Relaxed structures from a DFT study of an adatom of H on free-standing monolayer WSe2 (2H) under 4% biaxial tension

They can include metastable forms and reference structures, such as a clean host or a free molecule. Learned potentials proposed many of the starting structures, and made any amorphous part.

A slab (HSe72W36, net moment 1 μB), relaxed in HSE06:
109
Lattice="20.5122 0 0 -10.2561 17.7641 0 0 0 19" pbc="T T F"
Se 3.424 1.976 7.794
Se 6.841 1.975 7.775
Se 10.257 1.976 7.767
Se 13.672 1.975 7.776
Se 17.089 1.977 7.794
Se -1.714 4.946 7.783
Se 1.715 4.946 7.783
Se 5.131 4.936 7.775
Se 8.549 4.935 7.766
Se 11.964 4.935 7.767
Se 15.382 4.936 7.776
Se -3.42 7.901 7.766
Se 0 7.9 7.771
Se 3.421 7.901 7.765
Se 6.84 7.894 7.767
Se 10.256 7.893 7.766
Se 13.673 7.894 7.767
Se -5.124 10.851 7.766
Se -1.708 10.856 7.764
Se 1.708 10.856 7.764
Se 5.124 10.851 7.765
Se 8.547 10.853 7.775
Se 11.966 10.853 7.776
Se -6.829 13.806 7.783
Se -3.414 13.814 7.772
Se 0 13.815 7.764
Se 3.414 13.814 7.771
Se 6.83 13.806 7.782
Se 10.257 13.812 7.794
Se -5.114 16.775 7.783
Se -1.703 16.775 7.766
Se 1.704 16.776 7.766
Se 5.115 16.776 7.783
Se 0 1.968 7.873
Se -8.551 16.78 7.873
Se 8.551 16.78 7.873
W 3.474 0.012 9.421
W 10.257 0 9.383
W 17.039 0.013 9.421
W 1.748 3.001 9.421
W 5.136 2.965 9.397
W 8.552 2.965 9.385
W 11.962 2.965 9.385
W 15.377 2.965 9.398
W 18.765 3.001 9.422
W -3.425 5.939 9.391
W 0 5.936 9.395
W 3.426 5.939 9.389
W 6.843 5.923 9.385
W 10.256 5.921 9.383
W 13.669 5.923 9.386
W -5.128 8.882 9.383
W -1.712 8.888 9.384
W 1.712 8.888 9.383
W 5.129 8.882 9.382
W 8.548 8.876 9.385
W 11.964 8.877 9.385
W -6.825 11.828 9.39
W -3.414 11.837 9.384
W 0 11.843 9.382
W 3.414 11.837 9.383
W 6.825 11.828 9.39
W 10.256 11.835 9.397
W 8.53 14.75 9.421
W -5.114 14.795 9.395
W -1.702 14.802 9.384
W 1.703 14.802 9.383
W 5.114 14.796 9.394
W 11.982 14.751 9.422
W -3.399 17.761 9.39
W 3.4 17.761 9.39
W 0 -0.001 9.547
Se 3.449 1.991 11.035
Se 6.853 1.976 11.004
Se 10.256 1.975 11
Se 13.66 1.976 11.005
Se 17.064 1.991 11.036
Se 0.002 2.129 11.042
Se 5.138 4.946 11.004
Se 8.551 4.937 11.002
Se 11.962 4.937 11.002
Se 15.375 4.946 11.005
Se -1.724 4.981 11.02
Se 1.725 4.981 11.02
Se -3.422 7.908 11.004
Se 0 7.912 11.002
Se 3.422 7.908 11.003
Se 6.839 7.894 11
Se 10.256 7.891 11.002
Se 13.673 7.895 11.001
Se -5.118 10.846 11.004
Se 5.118 10.846 11.003
Se 8.541 10.842 11.004
Se 11.971 10.842 11.005
Se -1.706 10.857 11.001
Se 1.707 10.857 11
Se -6.804 13.78 11.02
Se -3.403 13.808 11.003
Se 0.001 13.813 11.001
Se 3.404 13.808 11.002
Se 6.804 13.78 11.02
Se 10.256 13.783 11.035
Se -8.411 16.7 11.042
Se 8.411 16.698 11.042
Se -5.079 16.767 11.02
Se -1.696 16.773 11.004
Se 1.697 16.773 11.004
Se 5.079 16.766 11.02
H 10.253 17.762 11.236

A slab (HSe72W36, net moment 1 μB), relaxed in HSE06:
109
Lattice="20.5122 0 0 -10.2561 17.7641 0 0 0 19" pbc="T T F"
Se 0.001 1.969 7.338
Se 3.419 1.971 7.323
Se 6.837 1.971 7.315
Se 10.257 1.971 7.315
Se 13.675 1.971 7.323
Se 17.093 1.969 7.338
Se -1.709 4.933 7.316
Se 1.709 4.936 7.311
Se 5.127 4.93 7.308
Se 8.547 4.929 7.306
Se 11.967 4.93 7.308
Se 15.385 4.936 7.311
Se -3.417 7.896 7.307
Se -0.002 7.896 7.307
Se 3.414 7.893 7.303
Se 6.834 7.888 7.296
Se 10.259 7.888 7.296
Se 13.68 7.893 7.302
Se 5.113 10.844 7.293
Se 8.547 10.846 7.29
Se 11.981 10.844 7.293
Se -5.124 10.859 7.307
Se -1.709 10.86 7.311
Se 1.705 10.859 7.307
Se -6.835 13.825 7.32
Se -3.418 13.821 7.316
Se -0.001 13.821 7.316
Se 3.416 13.825 7.32
Se 6.792 13.789 7.266
Se 10.302 13.789 7.266
Se -8.557 16.794 7.344
Se -5.131 16.78 7.325
Se -1.709 16.778 7.32
Se 1.713 16.78 7.325
Se 5.139 16.793 7.344
Se 8.547 16.776 7.404
W 8.547 14.691 8.838
W 3.421 0.002 8.949
W 6.838 0.002 8.937
W 10.256 0.002 8.937
W 13.673 0.002 8.949
W -1.709 2.972 8.946
W 1.717 2.974 8.938
W 5.131 2.963 8.933
W 8.547 2.961 8.929
W 11.963 2.963 8.933
W 15.376 2.974 8.938
W -3.419 5.927 8.928
W 0.001 5.927 8.929
W 3.42 5.924 8.924
W 6.837 5.921 8.92
W 10.256 5.921 8.92
W 13.674 5.924 8.924
W -5.127 8.883 8.922
W -1.709 8.884 8.925
W 1.708 8.883 8.923
W 5.126 8.878 8.915
W 8.547 8.874 8.909
W 11.968 8.878 8.915
W -6.836 11.838 8.923
W -3.418 11.844 8.929
W 0 11.844 8.929
W 3.418 11.838 8.923
W 6.823 11.829 8.902
W 10.27 11.829 8.902
W -8.547 14.808 8.939
W -5.124 14.804 8.937
W -1.709 14.803 8.936
W 1.705 14.804 8.937
W 5.128 14.808 8.939
W 0.018 0.028 8.992
W 17.076 0.028 8.992
Se 5.131 4.941 10.543
Se 8.547 4.939 10.54
Se 11.963 4.941 10.542
Se 1.715 4.952 10.548
Se 15.379 4.952 10.548
Se -3.42 7.901 10.543
Se 0.001 7.901 10.543
Se 3.421 7.898 10.538
Se 6.84 7.896 10.532
Se 10.254 7.896 10.532
Se 13.673 7.898 10.538
Se 5.13 10.848 10.534
Se 11.964 10.848 10.534
Se -5.129 10.854 10.542
Se -1.709 10.856 10.545
Se 1.711 10.854 10.542
Se 8.547 10.852 10.515
Se -6.837 13.809 10.547
Se 3.419 13.809 10.547
Se 6.851 13.8 10.521
Se 10.243 13.8 10.521
Se 0.019 2.02 10.57
Se 3.427 1.984 10.557
Se 6.84 1.978 10.551
Se 10.254 1.978 10.55
Se 13.667 1.984 10.557
Se 17.074 2.02 10.57
Se -1.709 4.952 10.552
Se -3.417 13.813 10.552
Se -0.001 13.813 10.552
Se -8.527 16.768 10.577
Se -5.12 16.776 10.558
Se -1.709 16.778 10.553
Se 1.702 16.776 10.558
Se 5.108 16.768 10.576
Se 8.547 16.938 10.722
H 18.804 0.313 11.734

A slab (HSe72W36, charge -1), relaxed in r2SCAN+rVV10:
109
Lattice="20.5869 0 0 -10.2934 17.8287 0 0 0 19" pbc="T T F"
Se 10.295 1.984 7.745
Se 8.581 4.954 7.744
Se 12.009 4.954 7.744
Se -3.431 7.931 7.743
Se 3.434 7.931 7.743
Se 6.867 7.923 7.745
Se 10.295 7.923 7.744
Se 13.723 7.923 7.746
Se -5.14 10.891 7.743
Se -1.712 10.896 7.74
Se 1.715 10.896 7.74
Se 5.144 10.891 7.743
Se 0.002 13.864 7.74
Se -1.707 16.836 7.743
Se 1.711 16.835 7.742
Se 3.439 1.984 7.776
Se 6.867 1.98 7.757
Se 13.723 1.981 7.757
Se 17.15 1.985 7.776
Se -1.717 4.966 7.766
Se 1.721 4.964 7.767
Se 5.15 4.955 7.758
Se 15.441 4.956 7.758
Se 0.002 7.93 7.751
Se 8.578 10.894 7.758
Se 12.012 10.894 7.758
Se -6.851 13.857 7.768
Se -3.424 13.863 7.751
Se 3.428 13.863 7.751
Se 6.855 13.858 7.768
Se 10.295 13.861 7.778
Se -5.131 16.834 7.767
Se 5.134 16.834 7.767
Se 0 1.965 7.889
Se -8.588 16.845 7.888
Se 8.592 16.848 7.89
W 3.508 0.022 9.413
W 10.296 -0.001 9.361
W 17.079 0.025 9.413
W 1.774 3.024 9.413
W 5.155 2.975 9.38
W 8.584 2.977 9.365
W 12.005 2.977 9.365
W 15.434 2.976 9.38
W 18.813 3.027 9.414
W 6.871 5.945 9.365
W 10.295 5.943 9.363
W 13.719 5.945 9.365
W -3.434 5.967 9.373
W 0.002 5.962 9.38
W 3.438 5.966 9.373
W -5.144 8.915 9.361
W -1.717 8.924 9.363
W 1.72 8.924 9.363
W 5.148 8.915 9.362
W 8.581 8.908 9.366
W 12.008 8.908 9.366
W -6.842 11.869 9.373
W -3.423 11.878 9.363
W 0.002 11.886 9.36
W 3.426 11.878 9.363
W 6.846 11.87 9.374
W 10.295 11.879 9.382
W -5.127 14.847 9.38
W 5.131 14.848 9.38
W 8.563 14.783 9.415
W 12.029 14.782 9.415
W -1.704 14.855 9.362
W 1.707 14.855 9.362
W -3.405 17.821 9.372
W 3.409 17.821 9.372
W -10.289 17.827 9.589
Se 3.468 2.001 11.03
Se 6.882 1.983 10.987
Se 10.295 1.982 10.98
Se 13.707 1.983 10.986
Se 17.12 2.002 11.03
Se 0.001 2.156 11.033
Se -1.731 5.011 11.01
Se 1.735 5.009 11.009
Se 5.159 4.967 10.987
Se 8.584 4.955 10.983
Se 12.006 4.955 10.983
Se 15.431 4.968 10.987
Se -3.433 7.942 10.986
Se 0.002 7.947 10.984
Se 3.436 7.941 10.986
Se 6.865 7.923 10.981
Se 10.295 7.919 10.984
Se 13.725 7.923 10.981
Se -5.131 10.883 10.986
Se -1.709 10.898 10.982
Se 1.713 10.898 10.982
Se 5.135 10.884 10.987
Se 8.572 10.879 10.988
Se 12.019 10.879 10.988
Se -6.818 13.823 11.01
Se 6.823 13.824 11.01
Se 10.295 13.827 11.03
Se -3.408 13.855 10.985
Se 0.002 13.862 10.982
Se 3.412 13.855 10.985
Se -8.42 16.751 11.034
Se -5.085 16.824 11.009
Se -1.696 16.832 10.986
Se 1.7 16.832 10.986
Se 5.088 16.824 11.009
Se 8.424 16.753 11.033
H -10.29 17.823 11.26

A slab (HSe72W36, charge -1), relaxed in r2SCAN+rVV10:
109
Lattice="20.5869 0 0 -10.2934 17.8287 0 0 0 19" pbc="T T F"
Se 6.82 13.841 7.25
Se -0.006 1.972 7.344
Se 3.426 1.975 7.321
Se 6.86 1.976 7.318
Se 10.298 1.976 7.319
Se 13.731 1.974 7.321
Se 17.164 1.971 7.346
Se 5.143 4.947 7.31
Se 8.579 4.946 7.308
Se 12.015 4.947 7.311
Se -1.715 4.951 7.318
Se 1.712 4.954 7.313
Se 15.445 4.953 7.314
Se -3.429 7.924 7.311
Se -0.003 7.924 7.311
Se 3.426 7.922 7.304
Se 6.858 7.917 7.297
Se 10.298 7.917 7.298
Se 13.73 7.923 7.304
Se -5.141 10.896 7.307
Se -1.716 10.897 7.311
Se 1.708 10.895 7.306
Se 5.134 10.886 7.291
Se 8.578 10.887 7.283
Se 12.021 10.888 7.291
Se 10.331 13.846 7.254
Se -6.859 13.871 7.309
Se -3.431 13.87 7.317
Se -0.001 13.869 7.318
Se 3.425 13.869 7.307
Se -5.157 16.84 7.327
Se -1.715 16.837 7.321
Se 1.728 16.84 7.327
Se -8.6 16.851 7.347
Se 5.173 16.85 7.35
Se 8.58 16.86 7.355
W 8.569 14.796 8.794
W 1.723 2.983 8.939
W 5.144 2.971 8.936
W 8.578 2.97 8.933
W 12.014 2.97 8.937
W 15.434 2.983 8.94
W -3.428 5.948 8.936
W -0.002 5.948 8.935
W 3.43 5.947 8.929
W 6.862 5.941 8.924
W 10.295 5.941 8.924
W 13.727 5.948 8.929
W -5.146 8.916 8.927
W -1.716 8.918 8.931
W 1.715 8.916 8.927
W 5.145 8.912 8.918
W 8.578 8.91 8.908
W 12.012 8.914 8.918
W -6.859 11.884 8.922
W -3.43 11.885 8.932
W -0.002 11.884 8.932
W 3.426 11.883 8.921
W 6.854 11.884 8.896
W 10.302 11.884 8.895
W 5.153 14.833 8.925
W 12.003 14.842 8.927
W -5.149 14.852 8.938
W -1.716 14.856 8.939
W 1.718 14.851 8.937
W -3.432 17.826 8.94
W 0.002 17.825 8.94
W 3.425 0.007 8.952
W 13.732 0.006 8.953
W 17.186 0.017 9.007
W 20.565 0.018 9.005
W -1.715 2.989 8.956
Se 5.148 4.958 10.548
Se 8.579 4.956 10.546
Se 12.01 4.958 10.548
Se 3.434 7.929 10.545
Se 6.865 7.928 10.536
Se 10.291 7.928 10.536
Se 13.722 7.93 10.546
Se -5.15 10.896 10.547
Se 1.718 10.895 10.547
Se 5.153 10.899 10.533
Se 8.578 10.901 10.513
Se 12.001 10.9 10.534
Se -6.872 13.858 10.548
Se 3.439 13.856 10.548
Se 6.905 13.879 10.508
Se 10.246 13.883 10.504
Se 0.012 2.02 10.581
Se 3.433 1.99 10.566
Se 6.863 1.982 10.555
Se 10.295 1.982 10.555
Se 13.725 1.988 10.566
Se 17.147 2.019 10.582
Se -1.715 4.972 10.566
Se 1.719 4.967 10.556
Se 15.438 4.966 10.557
Se -3.433 7.931 10.551
Se 0.001 7.931 10.551
Se -1.716 10.896 10.553
Se -3.433 13.863 10.557
Se 0.001 13.862 10.556
Se -8.572 16.818 10.572
Se -5.148 16.834 10.561
Se -1.715 16.837 10.559
Se 1.719 16.833 10.561
Se 5.144 16.814 10.569
Se 8.581 17.035 10.791
H 18.884 0.478 11.75

A slab (HSe72W36, charge -1, net moment 2 μB), relaxed in r2SCAN+rVV10:
109
Lattice="20.5869 0 0 -10.2934 17.8287 0 0 0 19" pbc="T T F"
Se 0.018 2.009 7.239
Se 6.867 1.981 7.243
Se 10.29 1.981 7.243
Se 17.14 2.009 7.239
Se -1.715 4.958 7.249
Se 1.723 4.961 7.243
Se 5.152 4.952 7.243
Se 8.579 4.95 7.242
Se 12.006 4.952 7.243
Se 15.435 4.961 7.243
Se -3.43 7.925 7.241
Se 0.001 7.925 7.241
Se 3.431 7.922 7.241
Se 6.863 7.917 7.242
Se 10.294 7.917 7.242
Se 13.726 7.922 7.241
Se -5.141 10.89 7.241
Se -1.715 10.892 7.24
Se 1.712 10.89 7.241
Se 5.141 10.881 7.243
Se 8.579 10.881 7.249
Se 12.017 10.882 7.243
Se 6.844 13.835 7.238
Se 10.314 13.835 7.238
Se -6.853 13.86 7.249
Se -3.426 13.862 7.241
Se -0.003 13.862 7.241
Se 3.424 13.86 7.249
Se -8.541 16.834 7.239
Se -5.132 16.836 7.244
Se -1.715 16.835 7.242
Se 1.703 16.836 7.244
Se 5.112 16.834 7.239
Se 3.443 1.984 7.25
Se 13.715 1.984 7.25
Se 8.579 16.835 7.344
W 6.871 0 8.86
W 10.287 0 8.86
W 0.116 0.062 8.866
W 17.042 0.062 8.866
W -1.715 2.976 8.864
W 1.728 2.988 8.865
W 5.157 2.974 8.862
W 8.579 2.971 8.86
W 12.001 2.974 8.862
W 15.43 2.988 8.865
W 3.438 5.946 8.86
W 6.865 5.94 8.86
W 10.293 5.94 8.86
W 13.72 5.946 8.86
W -3.434 5.95 8.86
W 0.005 5.95 8.86
W -5.144 8.912 8.859
W -1.715 8.914 8.859
W 1.715 8.912 8.859
W 5.146 8.905 8.86
W 8.579 8.902 8.861
W 12.012 8.905 8.86
W -6.854 11.874 8.86
W -3.428 11.881 8.859
W -0.002 11.882 8.859
W 3.425 11.875 8.86
W 6.852 11.865 8.864
W 10.306 11.865 8.864
W 8.579 14.723 8.865
W -8.57 14.851 8.863
W -5.134 14.853 8.86
W -1.715 14.853 8.859
W 1.705 14.853 8.861
W 5.141 14.851 8.864
W -6.839 17.825 8.865
W 3.41 17.825 8.865
Se 8.579 16.835 10.273
Se 0.02 2.019 10.49
Se 3.446 1.986 10.477
Se 6.869 1.98 10.479
Se 10.289 1.98 10.478
Se 13.711 1.987 10.477
Se 17.138 2.02 10.49
Se -1.715 4.962 10.473
Se 1.724 4.967 10.479
Se 5.152 4.953 10.478
Se 8.579 4.951 10.478
Se 12.006 4.954 10.478
Se 15.434 4.967 10.479
Se -3.43 7.927 10.477
Se 0 7.927 10.477
Se 3.431 7.922 10.478
Se 6.862 7.917 10.478
Se 10.295 7.917 10.478
Se 13.727 7.922 10.477
Se -5.14 10.89 10.477
Se -1.715 10.892 10.477
Se 1.711 10.89 10.477
Se 5.137 10.878 10.479
Se 8.579 10.877 10.477
Se 12.021 10.878 10.479
Se 6.836 13.828 10.49
Se 10.322 13.828 10.49
Se -6.85 13.858 10.473
Se -3.425 13.86 10.477
Se -0.004 13.86 10.477
Se 3.421 13.858 10.474
Se -8.531 16.83 10.49
Se -5.127 16.834 10.479
Se -1.715 16.834 10.478
Se 1.698 16.834 10.48
Se 5.102 16.83 10.49
H 8.579 16.833 11.762

A slab (HSe72W36, charge -1), relaxed in HSE06:
109
Lattice="20.5122 0 0 -10.2561 17.7641 0 0 0 19" pbc="T T F"
Se 10.256 1.976 7.737
Se 13.672 1.971 7.748
Se 8.547 4.935 7.738
Se 11.964 4.935 7.736
Se 15.385 4.938 7.749
Se -3.418 7.904 7.733
Se 0.002 7.901 7.745
Se 3.42 7.903 7.737
Se 6.84 7.894 7.742
Se 10.255 7.894 7.739
Se 13.672 7.894 7.737
Se -5.12 10.851 7.734
Se -1.706 10.857 7.732
Se 1.708 10.856 7.733
Se 5.121 10.85 7.738
Se -3.413 13.813 7.744
Se 0.001 13.812 7.731
Se 3.414 13.812 7.745
Se -1.701 16.772 7.733
Se 1.702 16.772 7.733
Se 3.428 1.978 7.772
Se 6.84 1.971 7.752
Se 17.087 1.978 7.768
Se -1.712 4.949 7.757
Se 1.715 4.948 7.761
Se 5.128 4.938 7.754
Se 8.543 10.854 7.755
Se 11.969 10.854 7.753
Se -6.827 13.805 7.76
Se 6.828 13.804 7.761
Se 10.257 13.806 7.773
Se -5.113 16.773 7.76
Se 5.114 16.772 7.758
Se 0.002 1.953 7.895
Se -8.564 16.786 7.897
Se 8.566 16.785 7.896
W -5.125 8.883 9.35
W 0.001 11.842 9.35
W 0.001 17.761 9.349
W 3.502 0.025 9.407
W 17.011 0.025 9.403
W 1.773 3.019 9.407
W 5.136 2.964 9.372
W 8.553 2.965 9.355
W 11.96 2.965 9.352
W 15.378 2.964 9.366
W 18.74 3.02 9.403
W -3.421 5.949 9.359
W 0 5.94 9.369
W 3.422 5.949 9.365
W 6.845 5.923 9.358
W 10.257 5.921 9.353
W 13.668 5.923 9.353
W -1.712 8.892 9.351
W 1.713 8.892 9.354
W 5.126 8.883 9.354
W 8.548 8.874 9.358
W 11.965 8.874 9.355
W -6.814 11.825 9.362
W -3.41 11.833 9.351
W 3.411 11.834 9.354
W 6.815 11.826 9.365
W 10.257 11.834 9.373
W 8.528 14.718 9.407
W 11.985 14.718 9.407
W -5.111 14.793 9.369
W -1.697 14.8 9.351
W 1.699 14.8 9.351
W 5.112 14.794 9.369
W -3.392 17.752 9.362
W 3.393 17.752 9.359
W 0.001 0 9.602
Se 3.459 1.996 11.018
Se 6.858 1.972 10.972
Se 10.258 1.973 10.965
Se 13.657 1.973 10.969
Se 17.054 1.997 11.013
Se -0.001 2.159 11.019
Se 8.552 4.935 10.971
Se 11.963 4.935 10.968
Se 15.375 4.95 10.969
Se -1.728 4.995 10.996
Se 1.727 4.996 10.999
Se 5.138 4.95 10.974
Se -3.421 7.914 10.972
Se -0.001 7.919 10.97
Se 3.421 7.915 10.976
Se 6.838 7.894 10.97
Se 10.258 7.889 10.971
Se 13.676 7.893 10.966
Se -5.111 10.842 10.973
Se 5.112 10.844 10.976
Se 8.538 10.839 10.975
Se 11.977 10.838 10.973
Se -1.704 10.858 10.968
Se 1.704 10.858 10.97
Se -6.792 13.769 10.998
Se -3.396 13.803 10.969
Se 0.001 13.81 10.968
Se 3.398 13.805 10.97
Se 6.792 13.771 10.999
Se 10.257 13.77 11.019
Se -8.386 16.684 11.021
Se 8.386 16.685 11.02
Se -5.064 16.761 10.997
Se -1.69 16.769 10.972
Se 1.692 16.769 10.971
Se 5.065 16.763 10.995
H 0.002 0 11.269

A slab (HSe72W36, charge -2, net moment 3 μB), relaxed in r2SCAN+rVV10:
109
Lattice="20.5869 0 0 -10.2934 17.8287 0 0 0 19" pbc="T T F"
Se 3.421 1.972 7.808
Se 6.86 1.979 7.784
Se 10.295 1.983 7.776
Se 13.726 1.993 7.785
Se 17.144 2.039 7.768
Se 5.146 4.949 7.784
Se -1.716 4.972 7.793
Se 1.716 4.961 7.792
Se 8.579 4.952 7.776
Se 12.009 4.956 7.773
Se 15.437 4.971 7.782
Se -3.426 7.933 7.773
Se 0.005 7.932 7.778
Se 3.437 7.929 7.775
Se 6.867 7.923 7.776
Se 10.298 7.92 7.773
Se 13.73 7.924 7.773
Se -5.132 10.89 7.772
Se -1.705 10.898 7.771
Se 1.72 10.896 7.771
Se 5.151 10.896 7.773
Se 8.592 10.89 7.786
Se 12.028 10.878 7.782
Se 10.348 13.821 7.764
Se -6.84 13.851 7.793
Se -3.418 13.862 7.777
Se 0.004 13.866 7.771
Se 3.415 13.857 7.771
Se 6.856 13.866 7.81
Se -5.136 16.83 7.791
Se -1.708 16.837 7.775
Se 1.716 16.839 7.774
Se 5.135 16.834 7.805
Se -0.02 1.961 7.883
Se -8.602 16.826 7.883
Se 8.528 16.805 7.909
W 13.704 0.008 9.399
W 17.062 0.124 9.433
W 1.734 3.008 9.429
W 5.148 2.97 9.405
W 8.58 2.973 9.393
W 12.006 2.982 9.393
W 15.441 3.001 9.407
W 18.819 3.019 9.43
W 6.866 5.942 9.393
W 10.296 5.943 9.391
W -3.436 5.968 9.399
W 0.004 5.965 9.403
W 3.436 5.957 9.398
W 13.719 5.95 9.393
W -5.139 8.915 9.391
W -1.711 8.924 9.391
W 1.721 8.923 9.391
W 5.15 8.919 9.391
W 8.588 8.905 9.393
W 12.016 8.901 9.393
W -6.838 11.863 9.398
W -3.417 11.88 9.391
W 0.007 11.887 9.39
W 3.428 11.882 9.392
W 6.861 11.866 9.399
W 10.325 11.869 9.407
W 8.659 14.71 9.433
W -5.121 14.845 9.403
W 5.093 14.834 9.406
W 12.029 14.782 9.43
W -1.704 14.854 9.391
W 1.71 14.853 9.392
W -6.817 17.822 9.428
W -3.415 17.823 9.398
W 0.004 17.827 9.39
W 10.258 17.805 9.549
Se 3.445 1.986 11.036
Se 6.872 1.98 11.012
Se 10.294 1.981 11.007
Se 13.712 1.995 11.013
Se -0.016 2.111 11.046
Se -1.725 5.007 11.027
Se 1.726 4.995 11.027
Se 5.153 4.959 11.012
Se 8.581 4.953 11.007
Se 12.006 4.957 11.011
Se 15.429 4.982 11.016
Se -3.427 7.942 11.013
Se 0.005 7.945 11.012
Se 3.438 7.936 11.01
Se 6.865 7.924 11.006
Se 10.298 7.917 11.011
Se 13.731 7.924 11.01
Se -5.125 10.884 11.013
Se -1.704 10.899 11.009
Se 1.717 10.896 11.009
Se 5.145 10.889 11.013
Se 8.586 10.878 11.012
Se 12.034 10.866 11.016
Se -6.814 13.826 11.027
Se 3.402 13.849 11.023
Se 6.833 13.834 11.016
Se -3.407 13.856 11.012
Se 0.003 13.863 11.01
Se 8.376 16.717 11.011
Se -8.469 16.755 11.045
Se -5.102 16.822 11.027
Se -1.701 16.834 11.01
Se 1.706 16.837 11.013
Se 5.095 16.83 11.02
Se 17.12 2.055 11.08
Se 10.351 13.792 11.085
H 10.182 17.76 11.236

A slab (HSe72W36, charge -2, net moment 3 μB), relaxed in r2SCAN+rVV10:
109
Lattice="20.5869 0 0 -10.2934 17.8287 0 0 0 19" pbc="T T F"
Se 0.027 2.067 7.238
Se 6.804 13.801 7.24
Se 3.436 1.992 7.292
Se 6.864 1.982 7.286
Se 10.295 1.98 7.285
Se 13.729 1.978 7.292
Se 17.161 1.997 7.278
Se 12.01 4.949 7.285
Se -1.717 4.967 7.29
Se 1.725 4.982 7.282
Se 5.151 4.955 7.281
Se 8.579 4.95 7.285
Se 15.438 4.956 7.283
Se -3.435 7.929 7.283
Se -0.005 7.934 7.28
Se 3.427 7.926 7.282
Se 6.861 7.916 7.281
Se 10.293 7.919 7.285
Se 13.723 7.922 7.284
Se -5.147 10.893 7.282
Se -1.722 10.899 7.283
Se 1.704 10.894 7.28
Se 5.125 10.872 7.281
Se 8.57 10.882 7.291
Se 12.01 10.885 7.283
Se 10.317 13.842 7.289
Se -6.842 13.853 7.283
Se -3.43 13.867 7.283
Se -0.007 13.867 7.283
Se 3.418 13.86 7.289
Se -8.551 16.826 7.292
Se -5.141 16.841 7.283
Se -1.717 16.839 7.284
Se 1.71 16.837 7.284
Se 5.135 16.825 7.277
Se 8.629 16.809 7.4
W 3.448 0.001 8.904
W 6.864 0 8.901
W 10.291 -0.001 8.9
W 17.08 0.042 8.896
W 0.135 0.179 8.903
W -1.696 2.981 8.901
W 1.715 3.013 8.903
W 5.153 2.983 8.901
W 8.58 2.971 8.9
W 12.01 2.97 8.901
W 15.449 2.981 8.902
W 6.862 5.942 8.9
W 10.294 5.939 8.9
W 13.724 5.944 8.9
W -3.437 5.952 8.9
W 0.002 5.963 8.9
W 3.441 5.952 8.899
W -5.149 8.916 8.9
W -1.718 8.92 8.899
W 1.71 8.918 8.899
W 5.143 8.901 8.899
W 8.571 8.9 8.901
W 12.01 8.91 8.9
W -6.858 11.875 8.902
W -3.436 11.888 8.9
W -0.007 11.885 8.899
W 3.415 11.873 8.899
W 6.827 11.864 8.902
W 10.301 11.867 8.903
W 8.499 14.65 8.903
W -8.541 14.83 8.905
W 5.149 14.835 8.9
W -5.138 14.858 8.902
W -1.72 14.858 8.9
W 1.705 14.857 8.899
W 3.427 17.816 8.902
Se 8.638 16.803 10.272
Se 3.438 1.995 10.512
Se 6.865 1.983 10.515
Se 10.295 1.98 10.515
Se 13.727 1.979 10.511
Se 17.16 1.999 10.521
Se -1.718 4.969 10.51
Se 1.725 4.987 10.518
Se 5.151 4.957 10.519
Se 8.579 4.951 10.515
Se 12.01 4.95 10.515
Se 15.438 4.959 10.517
Se -3.434 7.93 10.515
Se -0.005 7.935 10.517
Se 3.426 7.927 10.516
Se 6.86 7.916 10.518
Se 10.293 7.918 10.515
Se 13.724 7.922 10.516
Se -5.145 10.891 10.518
Se -1.721 10.899 10.515
Se 1.704 10.894 10.517
Se 5.122 10.87 10.517
Se 8.569 10.879 10.512
Se 12.013 10.882 10.52
Se 10.32 13.835 10.519
Se -6.838 13.851 10.522
Se -3.428 13.866 10.518
Se -0.007 13.866 10.515
Se 3.417 13.86 10.509
Se -8.544 16.828 10.517
Se -5.137 16.84 10.521
Se -1.716 16.839 10.516
Se 1.708 16.835 10.517
Se 5.133 16.824 10.521
Se 0.026 2.077 10.565
Se 6.796 13.796 10.562
H 8.573 16.838 11.762
